Relaxed crystal structures

Cr4C3 (Pm-3m), relaxed in r2SCAN:
{"group": "Pm-3m", "cell": {"a": 4.084}, "sites": [["Cr", "1a", 0, 0, 0], ["Cr", "3c", 0, 0.5, 0.5], ["C", "3d", 0.5, 0, 0]]}

Cr6C5 (C2/m), relaxed in r2SCAN:
{"group": "C2/m", "cell": {"a": 5.041, "b": 8.701, "c": 5.047, "beta": 107.92}, "sites": [["Cr", "4i", 0.2251, 0, 0.2731], ["Cr", "8j", 0.2664, 0.3126, 0.2534], ["C", "4g", 0, 0.1629, 0], ["C", "2c", 0, 0, 0.5], ["C", "4h", 0, 0.6599, 0.5]]}

Cr3C2 (Pnma), relaxed in r2SCAN:
{"group": "Pnma", "cell": {"a": 5.543, "b": 2.795, "c": 11.505}, "sites": [["Cr", "4c", 0.0233, 0.25, 0.4029], ["Cr", "4c", 0.181, 0.25, 0.7731], ["Cr", "4c", 0.8674, 0.25, 0.9303], ["C", "4c", 0.0983, 0.25, 0.206], ["C", "4c", 0.2338, 0.25, 0.9539]]}

CrC (Fm-3m), relaxed in r2SCAN:
{"group": "Fm-3m", "cell": {"a": 4.139}, "sites": [["Cr", "4a", 0, 0, 0], ["C", "4b", 0.5, 0.5, 0.5]]}

Cr3C2 (Fddd), relaxed in r2SCAN:
{"group": "Fddd", "origin": 2, "cell": {"a": 5.614, "b": 8.181, "c": 17.074}, "sites": [["Cr", "16e", 0.8788, 0.125, 0.125], ["Cr", "32h", 0.6199, 0.3794, 0.0443], ["C", "16g", 0.125, 0.125, 0.0423], ["C", "16g", 0.125, 0.125, 0.8744]]}

Cr4C3 (C2/m), relaxed in PBEsol:
{"group": "C2/m", "cell": {"a": 9.308, "b": 2.859, "c": 4.911, "beta": 101.51}, "sites": [["Cr", "4i", 0.6415, 0, 0.8554], ["Cr", "4i", 0.1274, 0, 0.3902], ["C", "4i", 0.257, 0, 0.7557], ["C", "2d", 0, 0.5, 0.5]]}

Cr4C3 (C2/m), relaxed in r2SCAN:
{"group": "C2/m", "cell": {"a": 9.431, "b": 3.008, "c": 4.955, "beta": 102.3}, "sites": [["Cr", "4i", 0.6423, 0, 0.8559], ["Cr", "4i", 0.1231, 0, 0.3873], ["C", "4i", 0.2564, 0, 0.7579], ["C", "2d", 0, 0.5, 0.5]]}

Cr4C3 (Cmmm), relaxed in r2SCAN:
{"group": "Cmmm", "cell": {"a": 5.94, "b": 7.882, "c": 2.899}, "sites": [["Cr", "4h", 0.2595, 0, 0.5], ["Cr", "4i", 0, 0.2566, 0], ["C", "2b", 0.5, 0, 0], ["C", "4f", 0.25, 0.25, 0.5]]}

Cr5C4 (I4/m), relaxed in r2SCAN:
{"group": "I4/m", "cell": {"a": 6.575, "c": 4.02}, "sites": [["Cr", "2b", 0, 0, 0.5], ["Cr", "8h", 0.3232, 0.127, 0], ["C", "8h", 0.2022, 0.3963, 0]]}

Cr7C5 (C2/m), relaxed in r2SCAN:
{"group": "C2/m", "cell": {"a": 9.535, "b": 2.992, "c": 8.458, "beta": 92.91}, "sites": [["Cr", "2a", 0, 0, 0], ["Cr", "4i", 0.2648, 0, 0.1301], ["Cr", "4i", 0.5934, 0, 0.2973], ["Cr", "4i", 0.8582, 0, 0.4323], ["C", "4i", 0.6385, 0, 0.0712], ["C", "4i", 0.2219, 0, 0.3541], ["C", "2d", 0, 0.5, 0.5]]}

Cr7C5 (C2/m), relaxed in r2SCAN:
{"group": "C2/m", "cell": {"a": 9.285, "b": 2.825, "c": 8.701, "beta": 104.99}, "sites": [["Cr", "2d", 0, 0.5, 0.5], ["Cr", "4i", 0.9505, 0, 0.2129], ["Cr", "4i", 0.6533, 0, 0.0528], ["Cr", "4i", 0.7349, 0, 0.3609], ["C", "2a", 0, 0, 0], ["C", "4i", 0.3032, 0, 0.1978], ["C", "4i", 0.1133, 0, 0.4157]]}

Cr7C5 (Cmcm), relaxed in r2SCAN:
{"group": "Cmcm", "cell": {"a": 2.851, "b": 9.336, "c": 17.201}, "sites": [["Cr", "4c", 0, 0.9331, 0.25], ["Cr", "8f", 0, 0.6798, 0.1738], ["Cr", "8f", 0, 0.4114, 0.1137], ["Cr", "8f", 0, 0.1405, 0.0377], ["C", "4c", 0, 0.2929, 0.25], ["C", "8f", 0, 0.0428, 0.1519], ["C", "8f", 0, 0.7776, 0.069]]}
